Relaxed structures: F-43m CdSe(100) on Fm-3m LiI(100)

2 cells of CdSe(100) on 2 of LiI(100), with [001] along [001]; the film is strained by −2.3% and −2.3% in the plane and +3.4% along its normal. The learned potential PET-MAD placed the film on the substrate, for up to three pairs of terminations. DFT then relaxed up to 6 Å on each side of the interface, with the rest of the substrate held and the rest of the film rigid, and the same atoms of each slab alone.

The interface (16 Cd, 14 I, 14 Li and 16 Se atoms), relaxed in r2SCAN+rVV10:
60
Lattice="4.2215 4.2215 0 -4.2215 4.2215 0 0 0 56" pbc="T T F"
I -2.106 2.107 6.538
I -2.106 6.328 6.538
Li -4.216 4.223 6.804
Li 0.005 4.223 6.804
Li -2.097 2.118 9.467
Li -2.097 6.339 9.467
I -4.218 4.219 9.598
I 0.003 4.219 9.598
Li 0 0 12.517
I -2.111 2.111 12.517
I 2.111 2.111 12.517
Li 0 4.221 12.517
I 0 0 15.502
Li -2.111 2.111 15.502
Li 2.111 2.111 15.502
I 0 4.221 15.502
Li 0 0 18.487
I -2.111 2.111 18.487
I 2.111 2.111 18.487
Li 0 4.221 18.487
Li 2.107 2.169 21.406
I -4.196 4.218 21.446
I -0.032 4.22 21.448
Li 2.11 6.279 21.399
I 2.106 2.164 24.329
I 2.107 6.269 24.328
Li -3.965 4.216 24.498
Li -0.263 4.222 24.492
Cd 2.108 4.214 26.684
Se -3.892 4.216 27.187
Se -0.337 4.223 27.186
Cd 0.003 2.109 28.751
Cd 0.001 6.329 28.756
Se 2.11 2.12 30.342
Se 2.111 6.316 30.341
Cd -2.106 4.218 31.905
Cd 2.115 4.218 31.905
Se -4.217 4.218 33.484
Se 0.005 4.218 33.484
Cd 0.005 2.107 35.063
Cd 0.005 6.328 35.063
Se -2.106 2.107 36.643
Se -2.106 6.328 36.643
Cd -2.106 4.218 38.222
Cd 2.115 4.218 38.222
Se -4.217 4.218 39.801
Se 0.005 4.218 39.801
Cd 0.005 2.107 41.38
Cd 0.005 6.328 41.38
Se -2.106 2.107 42.959
Se -2.106 6.328 42.959
Cd -2.106 4.218 44.539
Cd 2.115 4.218 44.539
Se -4.204 4.22 46.108
Se -0.008 4.222 46.109
Cd 0.006 2.11 47.702
Cd 0.013 6.332 47.707
Se 2.117 2.448 49.309
Se 2.121 6.012 49.318
Cd -2.101 4.231 49.462

The strained slab of F-43m CdSe(100) alone (16 Cd and 16 Se atoms), relaxed in r2SCAN+rVV10:
32
Lattice="4.2215 4.2215 0 -4.2215 4.2215 0 0 0 35.84" pbc="T T F"
Cd 2.106 4.212 6.679
Se -3.896 4.215 6.828
Se -0.333 4.217 6.832
Cd -0.001 2.104 8.438
Cd -0.002 6.328 8.441
Se 2.108 2.12 10.036
Se 2.109 6.316 10.036
Cd -2.106 4.218 11.604
Cd 2.115 4.218 11.604
Se -4.217 4.218 13.183
Se 0.005 4.218 13.183
Cd 0.005 2.107 14.762
Cd 0.005 6.328 14.762
Se -2.106 2.107 16.342
Se -2.106 6.328 16.342
Cd -2.106 4.218 17.921
Cd 2.115 4.218 17.921
Se -4.217 4.218 19.5
Se 0.005 4.218 19.5
Cd 0.005 2.107 21.079
Cd 0.005 6.328 21.079
Se -2.106 2.107 22.658
Se -2.106 6.328 22.658
Cd -2.106 4.218 24.238
Cd 2.115 4.218 24.238
Se -4.204 4.22 25.807
Se -0.008 4.222 25.808
Cd 0.006 2.11 27.401
Cd 0.013 6.332 27.406
Se 2.117 2.448 29.008
Se 2.121 6.012 29.017
Cd -2.101 4.231 29.161

The interface (16 Cd, 14 I, 14 Li and 16 Se atoms), relaxed in r2SCAN+rVV10:
60
Lattice="4.2215 4.2215 0 -4.2215 4.2215 0 0 0 60.48" pbc="T T F"
I -2.106 2.107 7.253
I -2.106 6.328 7.253
Li -4.216 4.223 7.518
Li 0.005 4.223 7.518
Li -2.097 2.118 10.181
Li -2.097 6.339 10.181
I -4.218 4.219 10.313
I 0.003 4.219 10.313
Li 0 0 13.231
I -2.111 2.111 13.231
I 2.111 2.111 13.231
Li 0 4.221 13.231
I 0 0 16.216
Li -2.111 2.111 16.216
Li 2.111 2.111 16.216
I 0 4.221 16.216
Li 0 0 19.201
I -2.111 2.111 19.201
I 2.111 2.111 19.201
Li 0 4.221 19.201
I -0.006 0.005 22.14
Li -2.115 2.118 22.25
I -0.007 4.227 22.185
Li 2.106 2.116 22.251
Li 0.003 0.018 24.907
I 2.096 2.129 25.218
Li 0.09 4.232 25.168
I 2.096 6.332 25.219
Se -0.465 4.235 27.783
Cd 0.633 2.579 29.317
Cd 0.633 5.892 29.314
Se -1.586 2.088 30.868
Se -1.584 6.386 30.867
Cd -1.793 4.237 32.413
Cd 2.455 4.237 32.477
Se -3.876 4.237 34.019
Se 0.346 4.237 34.019
Cd 0.346 2.126 35.598
Cd 0.346 6.348 35.598
Se -1.765 2.126 37.178
Se -1.765 6.348 37.178
Cd -1.765 4.237 38.757
Cd 2.457 4.237 38.757
Se -3.876 4.237 40.336
Se 0.346 4.237 40.336
Cd 0.346 2.126 41.915
Cd 0.346 6.348 41.915
Se -1.765 2.126 43.494
Se -1.765 6.348 43.494
Cd -1.765 4.237 45.074
Cd 2.457 4.237 45.074
Se -3.876 4.237 46.653
Se 0.346 4.237 46.653
Cd 0.351 2.145 48.227
Cd 0.357 6.327 48.228
Se -1.757 2.134 49.821
Se -1.758 6.356 49.815
Cd 2.953 4.243 51.332
Cd -2.243 4.25 51.33
Se -3.865 4.224 53.225

The strained slab of F-43m CdSe(100) alone (16 Cd and 16 Se atoms), relaxed in r2SCAN+rVV10:
32
Lattice="4.2215 4.2215 0 -4.2215 4.2215 0 0 0 40.32" pbc="T T F"
Se 0.283 4.229 7.271
Cd 0.36 2.613 9.169
Cd 0.371 5.864 9.155
Se -1.759 2.129 10.684
Se -1.751 6.353 10.675
Cd -1.782 4.245 12.269
Cd 2.479 4.238 12.269
Se -3.873 4.238 13.843
Se 0.348 4.238 13.843
Cd 0.348 2.127 15.422
Cd 0.348 6.349 15.422
Se -1.762 2.127 17.002
Se -1.762 6.349 17.002
Cd -1.762 4.238 18.581
Cd 2.459 4.238 18.581
Se -3.873 4.238 20.16
Se 0.348 4.238 20.16
Cd 0.348 2.127 21.739
Cd 0.348 6.349 21.739
Se -1.762 2.127 23.318
Se -1.762 6.349 23.318
Cd -1.762 4.238 24.898
Cd 2.459 4.238 24.898
Se -3.873 4.238 26.477
Se 0.348 4.238 26.477
Cd 0.354 2.146 28.051
Cd 0.36 6.328 28.052
Se -1.755 2.135 29.645
Se -1.755 6.357 29.638
Cd 2.956 4.244 31.156
Cd -2.24 4.252 31.154
Se -3.863 4.226 33.049
